Relaxed structures from a DFT study of Ga on Si's site at the extrinsic stacking fault on (111) in Si (Fd-3m)

They can include metastable forms, forms that only their symmetry keeps from distorting, and reference structures, such as a clean host or a free molecule. Many lattices were held, and may come from another functional. Learned potentials proposed many of the starting structures, and made any amorphous part.

A periodic cell with the fault and a point defect at one site (1 Ga and 239 Si atoms, charge -1), relaxed in r2SCAN:
240
Lattice="11.54 -6.6626 0 0 13.3252 0 0 0 31.4439" pbc="T T T"
Si 5.769 -3.331 2.337
Si 9.618 -3.333 2.34
Si 0.002 -0.002 2.342
Si 3.849 -0.002 2.34
Si 7.695 -0.002 2.342
Si 1.925 3.33 2.34
Si 5.775 3.331 2.337
Si 9.619 3.329 2.34
Si 0.002 6.657 2.337
Si 3.849 6.661 2.342
Si 7.695 6.661 2.34
Si 1.925 9.992 2.34
Si 7.691 -4.441 3.12
Si 1.926 -1.112 3.129
Si 5.772 -1.112 3.129
Si 9.619 -1.113 3.129
Si 0.002 2.22 3.128
Si 3.853 2.222 3.12
Si 7.696 2.219 3.128
Si 1.925 5.55 3.128
Si 5.773 5.551 3.128
Si 9.618 5.55 3.128
Si 0.002 8.877 3.119
Si 3.848 8.882 3.129
Si 7.69 -4.44 5.472
Si 1.924 -1.111 5.484
Si 5.771 -1.111 5.485
Si 9.618 -1.112 5.485
Si 0.002 2.219 5.484
Si 3.853 2.223 5.472
Si 7.696 2.22 5.485
Si 1.925 5.55 5.485
Si 5.772 5.551 5.485
Si 9.62 5.552 5.483
Si 0.002 8.877 5.471
Si 3.847 8.883 5.485
Si 9.608 -5.547 6.26
Si 3.847 -2.221 6.272
Si 7.694 -2.223 6.269
Si 1.936 1.116 6.26
Si 5.771 1.111 6.269
Si 9.62 1.11 6.27
Si 0.002 4.44 6.272
Si 3.849 4.44 6.269
Si 7.696 4.442 6.272
Si 1.924 7.772 6.269
Si 5.772 7.773 6.269
Si 0.002 11.091 6.26
Si 9.626 -5.557 8.608
Si 3.845 -2.22 8.63
Si 7.698 -2.224 8.626
Si 1.916 1.105 8.608
Si 5.766 1.108 8.626
Si 9.618 1.116 8.627
Si 0.001 4.439 8.63
Si 3.843 4.438 8.627
Si 7.696 4.443 8.629
Si 1.923 7.779 8.626
Si 5.775 7.77 8.626
Si 0.001 11.114 8.608
Si 5.771 -3.332 9.409
Si 9.619 -3.339 9.413
Si 0.001 0 9.381
Si 3.84 0.002 9.413
Si 7.694 0 9.404
Si 1.923 3.323 9.413
Si 5.77 3.331 9.409
Si 9.624 3.337 9.414
Si 0.001 6.663 9.409
Si 3.847 6.663 9.404
Si 7.702 6.665 9.412
Si 1.918 9.999 9.414
Si 5.776 -3.336 11.765
Si 9.627 -3.319 11.771
Ga 0 0 11.757
Si 3.854 -0.016 11.771
Si 7.694 0.001 11.759
Si 1.912 3.344 11.772
Si 5.763 3.327 11.765
Si 9.6 3.335 11.772
Si 7.687 6.647 11.771
Si 0 6.67 11.765
Si 3.846 6.662 11.759
Si 1.94 9.997 11.772
Si 7.703 -4.448 12.54
Si 5.783 -1.112 12.54
Si 9.612 -1.1 12.54
Si 3.837 2.215 12.541
Si 7.686 2.212 12.54
Si 1.928 5.563 12.54
Si 5.758 5.551 12.54
Si 0 8.894 12.54
Si 3.854 8.873 12.54
Si 1.942 -1.121 12.553
Si 0 2.242 12.553
Si 9.598 5.542 12.553
Si 7.697 -4.444 14.917
Si 1.933 -1.116 14.916
Si 5.771 -1.11 14.916
Si 9.616 -1.11 14.916
Si 0 2.233 14.916
Si 3.843 2.219 14.917
Si 7.693 2.22 14.916
Si 9.607 5.546 14.916
Si 1.923 5.553 14.916
Si 5.768 5.552 14.916
Si 0 8.888 14.917
Si 3.846 8.883 14.916
Si 5.772 -3.333 15.701
Si 9.618 -3.33 15.709
Si 0 0 15.688
Si 3.847 -0.002 15.709
Si 7.693 0 15.704
Si 1.921 3.333 15.71
Si 5.767 3.33 15.702
Si 9.614 3.332 15.71
Si -0.001 6.665 15.702
Si 3.846 6.663 15.705
Si 7.693 6.66 15.708
Si 1.925 9.995 15.709
Si -0.001 0 18.041
Si 5.768 -3.331 18.054
Si 9.612 -3.329 18.058
Si 3.849 0.002 18.058
Si 7.692 0 18.057
Si 11.539 0 18.055
Si 1.926 3.334 18.059
Si 5.77 3.332 18.055
Si 9.616 3.328 18.059
Si 3.846 6.663 18.057
Si 7.69 6.665 18.057
Si 1.922 9.99 18.058
Si 9.617 -5.553 18.841
Si 3.845 -2.22 18.844
Si 7.69 -2.22 18.847
Si 1.921 1.11 18.841
Si 5.77 1.112 18.847
Si 9.616 1.108 18.847
Si -0.001 4.441 18.844
Si 3.848 4.443 18.847
Si 7.693 4.442 18.844
Si 1.922 7.771 18.847
Si 5.768 7.774 18.846
Si -0.001 11.107 18.841
Si 9.615 -5.552 21.215
Si 3.845 -2.221 21.217
Si 7.69 -2.22 21.22
Si 11.538 -2.221 21.218
Si 1.922 1.11 21.215
Si 5.769 1.112 21.22
Si 9.615 1.109 21.22
Si 3.846 4.442 21.22
Si 7.692 4.442 21.217
Si 11.538 4.442 21.215
Si 1.921 7.772 21.22
Si 5.767 7.774 21.219
Si 11.539 -6.662 22.005
Si 5.768 -3.331 22.009
Si 9.615 -3.331 22.006
Si 3.845 0.001 22.006
Si 7.692 0 22.01
Si 11.538 -0.001 22.009
Si 1.922 3.331 22.006
Si 5.77 3.332 22.009
Si 9.616 3.332 22.006
Si 3.845 6.663 22.01
Si 7.692 6.664 22.006
Si 1.921 9.994 22.007
Si 11.538 -6.663 24.358
Si 5.768 -3.331 24.362
Si 9.615 -3.332 24.36
Si 3.845 0 24.36
Si 7.692 0 24.362
Si 11.538 -0.001 24.362
Si 1.922 3.331 24.36
Si 5.769 3.331 24.362
Si 9.615 3.331 24.36
Si 3.845 6.662 24.362
Si 7.692 6.663 24.36
Si 1.922 9.994 24.36
Si 7.692 -4.442 25.147
Si 11.539 -4.443 25.145
Si 1.921 -1.11 25.145
Si 5.768 -1.11 25.147
Si 9.615 -1.111 25.146
Si 3.845 2.221 25.146
Si 7.692 2.221 25.147
Si 11.539 2.221 25.146
Si 1.922 5.551 25.146
Si 5.769 5.552 25.147
Si 9.616 5.552 25.145
Si 3.845 8.884 25.147
Si 1.922 -1.111 27.5
Si 5.769 -1.111 27.501
Si 9.616 -1.112 27.501
Si 0 2.219 27.5
Si 3.846 2.22 27.501
Si 7.693 2.22 27.501
Si 1.923 5.551 27.501
Si 5.77 5.551 27.501
Si 9.617 5.552 27.5
Si 0 8.883 27.501
Si 3.846 8.883 27.501
Si 7.693 8.882 27.502
Si 9.617 -5.553 28.288
Si 3.845 -2.221 28.286
Si 7.693 -2.222 28.288
Si 1.923 1.109 28.288
Si 5.77 1.11 28.288
Si 9.616 1.109 28.288
Si 0 4.44 28.286
Si 3.846 4.441 28.288
Si 7.694 4.441 28.286
Si 1.923 7.772 28.288
Si 5.769 7.772 28.288
Si 0 11.104 28.288
Si 9.618 -5.554 30.643
Si 3.847 -2.222 30.641
Si 7.694 -2.222 30.643
Si 1.924 1.109 30.643
Si 5.771 1.109 30.643
Si 9.618 1.108 30.643
Si 0.001 4.439 30.64
Si 3.848 4.44 30.643
Si 7.695 4.441 30.64
Si 1.925 7.771 30.643
Si 5.771 7.771 30.643
Si 0.001 11.103 30.643
Si 5.769 -3.332 31.427
Si 9.618 -3.333 31.429
Si 0.001 -0.001 31.431
Si 3.848 -0.002 31.429
Si 7.695 -0.002 31.43
Si 1.924 3.33 31.429
Si 5.773 3.331 31.427
Si 9.618 3.33 31.429
Si 0.001 6.659 31.426
Si 3.848 6.661 31.43
Si 7.695 6.661 31.429
Si 1.925 9.992 31.429

A periodic cell with the fault and a point defect at one site (1 Ga and 239 Si atoms, charge -1), relaxed in r2SCAN:
240
Lattice="11.54 -6.6626 0 0 13.3252 0 0 0 31.4439" pbc="T T T"
Si 9.607 -3.329 2.344
Si 0.009 0.006 2.345
Si 3.847 -0.019 2.334
Si 7.686 0.006 2.345
Si 11.534 0.009 2.344
Si 1.906 3.342 2.333
Si 5.788 3.342 2.333
Si 9.627 3.334 2.344
Si 3.847 6.654 2.345
Si 7.7 6.671 2.344
Si 1.92 9.986 2.344
Si 5.774 9.985 2.344
Si 7.694 -4.441 3.12
Si 11.535 -4.426 3.112
Si 5.761 -1.122 3.112
Si 9.612 -1.106 3.119
Ga 3.847 2.222 3.121
Si 7.7 2.237 3.112
Si 1.908 5.551 3.112
Si 5.787 5.551 3.112
Si 9.623 5.557 3.119
Si 0.001 8.885 3.12
Si 3.847 8.878 3.119
Si 1.935 12.203 3.112
Si 7.694 -4.441 5.478
Si 1.926 -1.102 5.472
Si 5.768 -1.102 5.472
Si 9.617 -1.11 5.477
Si 0.008 2.22 5.473
Si 3.848 2.221 5.5
Si 7.686 2.219 5.473
Si 1.929 5.547 5.472
Si 5.765 5.547 5.472
Si 9.617 5.553 5.477
Si 0 8.884 5.478
Si 3.847 8.884 5.477
Si 9.622 -5.549 6.259
Si 3.847 -2.218 6.258
Si 7.689 -2.217 6.259
Si 1.933 1.116 6.276
Si 5.762 1.116 6.276
Si 9.612 1.114 6.259
Si 0.003 4.441 6.258
Si 3.847 4.432 6.276
Si 7.692 4.441 6.258
Si 1.924 7.768 6.259
Si 5.77 7.768 6.259
Si 0.005 11.108 6.259
Si 9.617 -5.553 8.616
Si 3.847 -2.219 8.615
Si 7.694 -2.22 8.617
Si 1.914 1.105 8.625
Si 5.78 1.105 8.625
Si 9.616 1.109 8.616
Si 0.001 4.441 8.615
Si 7.692 4.441 8.615
Si 3.847 4.453 8.625
Si 1.924 7.773 8.616
Si 5.769 7.773 8.616
Si -0.001 11.105 8.616
Si 5.77 -3.331 9.4
Si 9.618 -3.332 9.4
Si 3.847 0.002 9.402
Si 7.698 -0.002 9.412
Si 1.925 3.331 9.402
Si 5.769 3.331 9.402
Si 9.616 3.331 9.4
Si 0.001 6.663 9.4
Si 3.847 6.668 9.412
Si 7.693 6.662 9.4
Si 11.536 6.66 9.412
Si 1.923 9.995 9.4
Si 5.769 -3.331 11.755
Si 9.616 -3.332 11.755
Si 3.846 -0.001 11.755
Si 7.697 -0.003 11.762
Si 1.922 3.331 11.755
Si 5.77 3.331 11.755
Si 9.616 3.33 11.755
Si 0 6.662 11.755
Si 3.846 6.667 11.762
Si 7.692 6.662 11.755
Si 11.535 6.659 11.762
Si 1.923 9.994 11.755
Si 7.693 -4.442 12.544
Si 1.922 -1.111 12.545
Si 5.77 -1.111 12.545
Si 9.619 -1.113 12.549
Si -0.001 2.22 12.545
Si 3.846 2.22 12.544
Si 7.693 2.22 12.545
Si 9.613 5.55 12.549
Si 1.923 5.552 12.545
Si 5.769 5.552 12.545
Si 0 8.883 12.544
Si 3.846 8.886 12.549
Si 5.769 -1.112 14.919
Si 9.617 -1.112 14.921
Si -0.001 2.22 14.919
Si 3.846 2.22 14.918
Si 7.693 2.22 14.919
Si 1.922 5.551 14.919
Si 5.769 5.552 14.919
Si 9.614 5.55 14.921
Si -0.001 8.882 14.919
Si 3.846 8.884 14.921
Si 7.693 8.883 14.919
Si 1.922 12.214 14.919
Si 5.77 -3.332 15.709
Si 9.616 -3.333 15.709
Si 3.846 -0.001 15.707
Si 7.693 -0.001 15.707
Si 1.922 3.33 15.707
Si 5.769 3.33 15.707
Si 9.616 3.33 15.709
Si 0 6.662 15.709
Si 3.846 6.662 15.707
Si 7.692 6.662 15.709
Si 11.539 6.661 15.707
Si 1.922 9.993 15.709
Si 5.77 -3.332 18.059
Si 9.616 -3.333 18.059
Si 0 -0.001 18.058
Si 3.846 -0.001 18.058
Si 7.693 -0.001 18.058
Si 1.923 3.33 18.058
Si 5.77 3.331 18.058
Si 9.616 3.33 18.059
Si 0 6.662 18.059
Si 3.846 6.662 18.058
Si 7.693 6.662 18.059
Si 1.923 9.993 18.059
Si 3.846 -2.222 18.847
Si 7.693 -2.222 18.848
Si 1.923 1.11 18.846
Si 5.769 1.11 18.846
Si 9.616 1.109 18.848
Si 0 4.441 18.847
Si 3.846 4.44 18.846
Si 7.693 4.441 18.848
Si 1.923 7.772 18.848
Si 5.769 7.772 18.848
Si 9.616 7.772 18.848
Si -0.001 11.103 18.848
Si 9.617 -5.553 21.221
Si 3.847 -2.221 21.221
Si 7.694 -2.221 21.221
Si 1.924 1.11 21.22
Si 5.769 1.11 21.22
Si 9.617 1.11 21.221
Si 0 4.441 21.221
Si 3.847 4.44 21.22
Si 7.693 4.441 21.221
Si 1.924 7.773 21.221
Si 5.77 7.773 21.221
Si 0 11.104 21.221
Si 5.77 -3.332 22.011
Si 9.617 -3.332 22.011
Si 0.001 0 22.008
Si 3.847 0 22.011
Si 7.693 0 22.008
Si 1.924 3.331 22.011
Si 5.77 3.331 22.011
Si 9.617 3.331 22.011
Si 0.001 6.662 22.011
Si 3.847 6.661 22.008
Si 7.693 6.662 22.011
Si 1.924 9.994 22.011
Si 5.77 -3.331 24.364
Si 9.617 -3.331 24.364
Si 0.002 0.001 24.36
Si 3.847 0.001 24.364
Si 7.692 0.001 24.36
Si 1.924 3.331 24.364
Si 5.77 3.331 24.364
Si 9.617 3.331 24.364
Si 0 6.662 24.364
Si 3.847 6.66 24.36
Si 7.694 6.662 24.364
Si 1.924 9.994 24.364
Si 7.694 -4.442 25.149
Si 1.924 -1.11 25.149
Si 5.771 -1.11 25.149
Si 9.614 -1.109 25.145
Si 0.001 2.221 25.149
Si 7.694 2.221 25.149
Si 1.924 5.552 25.149
Si 5.77 5.552 25.149
Si 9.62 5.554 25.145
Si 0.001 8.884 25.149
Si 3.847 8.88 25.145
Si 3.847 2.221 25.152
Si 7.694 -4.441 27.505
Si 1.925 -1.109 27.504
Si 5.769 -1.109 27.505
Si 9.612 -1.107 27.498
Si 0.002 2.222 27.504
Si 3.847 2.222 27.508
Si 7.692 2.222 27.505
Si 1.924 5.551 27.504
Si 5.77 5.551 27.504
Si 9.622 5.555 27.498
Si 0.001 8.884 27.505
Si 3.847 8.878 27.498
Si 9.619 -5.55 28.29
Si 7.692 -2.22 28.29
Si 11.534 -2.216 28.281
Si 1.925 1.111 28.297
Si 5.77 1.111 28.297
Si 9.616 1.112 28.29
Si 3.848 4.442 28.297
Si 7.701 4.446 28.281
Si 1.924 7.772 28.29
Si 5.771 7.772 28.29
Si 0.003 11.106 28.29
Si 3.847 11.097 28.281
Si 9.619 -5.55 30.646
Si 7.692 -2.219 30.647
Si 11.537 -2.218 30.631
Si 9.616 1.112 30.646
Si 7.698 4.445 30.631
Si 1.924 7.772 30.646
Si 5.771 7.772 30.646
Si 0.003 11.106 30.646
Si 3.848 11.101 30.632
Si 1.93 1.115 30.653
Si 5.765 1.115 30.654
Si 3.847 4.436 30.654
Si 9.617 -3.328 31.429
Si 0.005 0.003 31.432
Si 3.848 -0.017 31.434
Si 7.691 0.003 31.432
Si 11.538 0 31.429
Si 1.908 3.341 31.434
Si 5.787 3.341 31.433
Si 9.618 3.335 31.429
Si 3.848 6.659 31.432
Si 7.697 6.663 31.429
Si 1.926 9.993 31.429
Si 5.769 9.993 31.429

A periodic cell with the fault and a point defect at one site (1 Ga and 239 Si atoms, charge -1), relaxed in r2SCAN:
240
Lattice="11.54 -6.6626 0 0 13.3252 0 0 0 31.4439" pbc="T T T"
Si 5.771 -3.331 2.336
Si 9.624 -3.337 2.332
Si 3.841 -0.003 2.331
Si 7.695 0 2.338
Si 1.919 3.326 2.332
Si 5.772 3.332 2.336
Si 9.62 3.34 2.332
Si 0.001 6.662 2.336
Si 3.848 6.663 2.338
Si 7.703 6.66 2.331
Si 1.923 10.002 2.331
Si 0.001 0 2.361
Si 7.697 -4.443 3.116
Si 1.916 -1.105 3.136
Si 5.767 -1.108 3.118
Si 9.618 -1.115 3.118
Si 0.002 2.211 3.137
Si 3.846 2.22 3.116
Si 7.699 2.224 3.118
Si 1.925 5.548 3.118
Si 5.776 5.555 3.118
Si 9.627 5.558 3.137
Si 0.001 8.886 3.116
Si 3.844 8.887 3.118
Si 7.695 -4.443 5.474
Si 1.934 -1.117 5.485
Si 5.771 -1.112 5.475
Si 9.618 -1.11 5.476
Si 0.001 2.232 5.485
Si 3.846 2.22 5.473
Si 7.693 2.221 5.476
Si 9.607 5.546 5.486
Si 1.923 5.552 5.476
Si 5.771 5.551 5.475
Si 0.001 8.885 5.473
Si 3.848 8.884 5.475
Si 9.619 -5.553 6.262
Si 3.853 -2.224 6.272
Si 7.695 -2.222 6.26
Si 1.923 1.11 6.262
Si 5.77 1.11 6.26
Si 9.618 1.111 6.26
Si 0.001 4.447 6.272
Si 3.847 4.441 6.26
Si 7.689 4.439 6.272
Si 1.924 7.774 6.26
Si 5.772 7.772 6.26
Si 0.001 11.106 6.262
Si 9.616 -5.552 8.617
Si 3.851 -2.224 8.624
Si 7.694 -2.222 8.617
Si 1.924 1.11 8.617
Si 5.77 1.109 8.617
Si 9.616 1.11 8.617
Si 0 4.446 8.624
Si 3.846 4.441 8.616
Si 7.689 4.438 8.624
Si 1.923 7.773 8.617
Si 5.77 7.772 8.616
Si 0 11.103 8.617
Si 5.773 -3.334 9.407
Si 9.617 -3.331 9.404
Si 0 0 9.401
Si 3.847 -0.001 9.404
Si 7.693 -0.001 9.402
Si 1.923 3.331 9.404
Si 5.767 3.329 9.407
Si 9.616 3.331 9.404
Si 0 6.666 9.407
Si 3.847 6.662 9.402
Si 7.693 6.662 9.404
Si 1.924 9.993 9.404
Si 9.615 -3.332 11.757
Si 3.846 -0.001 11.757
Si 7.692 -0.001 11.756
Si 1.922 3.331 11.757
Si 5.767 3.329 11.759
Si 9.615 3.33 11.757
Si -0.001 6.664 11.759
Si 3.846 6.662 11.756
Si 7.692 6.662 11.757
Si 11.539 6.662 11.755
Si 1.922 9.993 11.757
Si 5.771 9.992 11.759
Si 1.922 -1.111 12.545
Si 5.769 -1.111 12.546
Si 9.616 -1.111 12.546
Si -0.001 2.22 12.545
Si 3.845 2.219 12.548
Si 7.692 2.22 12.546
Si 1.923 5.552 12.546
Si 5.769 5.551 12.546
Si 9.616 5.551 12.545
Si -0.001 8.884 12.548
Si 3.846 8.882 12.547
Si 7.693 8.882 12.548
Si 11.538 -4.442 14.919
Si 5.769 -1.111 14.92
Si 9.615 -1.111 14.92
Si 3.845 2.22 14.921
Si 7.692 2.22 14.92
Si 11.538 2.221 14.921
Si 1.922 5.552 14.92
Si 5.768 5.551 14.92
Si 9.615 5.552 14.919
Si 3.845 8.883 14.92
Si 7.692 8.883 14.921
Si 1.922 12.214 14.919
Si 9.615 -3.332 15.708
Si 3.845 -0.001 15.708
Si 7.692 -0.001 15.709
Si 11.538 0 15.709
Si 1.921 3.33 15.708
Si 5.768 3.33 15.709
Si 9.615 3.331 15.708
Si 3.845 6.662 15.709
Si 7.692 6.662 15.708
Si 11.538 6.662 15.708
Si 1.922 9.993 15.709
Si 5.769 9.993 15.709
Si 5.769 -3.331 18.06
Si 9.616 -3.332 18.059
Si -0.001 0 18.059
Si 3.845 0 18.059
Si 7.692 0 18.06
Si 1.922 3.331 18.059
Si 5.769 3.331 18.06
Si 9.616 3.332 18.059
Si -0.001 6.663 18.059
Si 3.846 6.663 18.06
Si 7.692 6.663 18.059
Si 1.922 9.994 18.059
Si 9.616 -5.552 18.849
Si 3.845 -2.221 18.846
Si 7.692 -2.221 18.848
Si 11.539 -2.221 18.846
Si 1.922 1.11 18.849
Si 5.769 1.11 18.849
Si 9.615 1.111 18.848
Si 3.845 4.442 18.849
Si 7.693 4.442 18.846
Si 11.539 4.442 18.849
Si 1.922 7.773 18.849
Si 5.769 7.773 18.849
Si 9.617 -5.552 21.223
Si 3.845 -2.219 21.219
Si 7.693 -2.22 21.222
Si 1.922 1.111 21.223
Si 5.77 1.111 21.222
Si 9.616 1.111 21.222
Si 0 4.44 21.219
Si 3.846 4.442 21.222
Si 7.695 4.443 21.219
Si 1.923 7.773 21.222
Si 5.77 7.774 21.222
Si 0 11.105 21.222
Si 5.767 -3.329 22.008
Si 9.617 -3.331 22.012
Si 0 0.001 22.015
Si 3.846 0 22.012
Si 7.693 0.001 22.012
Si 1.923 3.332 22.012
Si 5.773 3.334 22.007
Si 9.616 3.332 22.012
Si 0 6.66 22.007
Si 3.847 6.663 22.013
Si 7.694 6.663 22.012
Si 1.923 9.995 22.011
Si 5.766 -3.328 24.359
Si 9.618 -3.332 24.365
Si 0 0.001 24.369
Si 3.846 0.001 24.365
Si 7.694 0.001 24.366
Si 1.923 3.331 24.365
Si 5.775 3.335 24.359
Si 9.618 3.333 24.365
Si 0 6.658 24.359
Si 3.847 6.663 24.366
Si 7.695 6.664 24.365
Si 1.923 9.996 24.365
Si 7.687 -4.437 25.141
Si 3.854 2.226 25.14
Si 0.001 8.877 25.14
Si 1.924 -1.11 25.157
Si 5.769 -1.109 25.15
Si 9.617 -1.111 25.15
Si 0.001 2.221 25.157
Si 7.695 2.223 25.15
Si 1.924 5.551 25.151
Si 5.772 5.554 25.151
Si 9.618 5.553 25.157
Si 3.846 8.885 25.15
Si 7.691 -4.439 27.491
Si 1.918 -1.106 27.513
Si 5.769 -1.109 27.507
Si 9.618 -1.112 27.507
Si 0.002 2.214 27.514
Si 3.852 2.224 27.491
Si 7.696 2.223 27.507
Si 1.924 5.551 27.507
Si 5.773 5.554 27.507
Si 9.624 5.557 27.514
Si 0.001 8.88 27.491
Si 3.846 8.885 27.507
Si 9.602 -5.542 28.293
Si 3.844 -2.218 28.292
Si 7.692 -2.221 28.289
Si 1.941 1.12 28.293
Si 5.772 1.114 28.289
Si 9.62 1.109 28.289
Si 0.001 4.438 28.292
Si 3.851 4.441 28.289
Si 7.698 4.445 28.292
Si 1.922 7.772 28.289
Si 5.771 7.777 28.289
Si 0.001 11.087 28.294
Si 9.601 -5.542 30.637
Si 7.688 -2.212 30.648
Si 1.942 1.12 30.638
Si 5.782 1.113 30.648
Si 9.615 1.101 30.647
Si 0.002 4.432 30.65
Si 7.704 4.447 30.65
Si 3.855 4.45 30.648
Si 1.929 7.764 30.648
Si 5.761 7.775 30.647
Si 0.002 11.086 30.638
Si 3.839 -2.215 30.65
Si 5.765 -3.327 31.422
Si 9.602 -3.333 31.415
Ga 0.002 0.001 31.427
Si 3.854 0.016 31.415
Si 7.695 0.001 31.424
Si 1.941 3.329 31.416
Si 5.778 3.335 31.422
Si 9.629 3.319 31.415
Si 0.002 6.656 31.422
Si 3.848 6.663 31.424
Si 7.689 6.679 31.414
Si 1.914 9.982 31.415
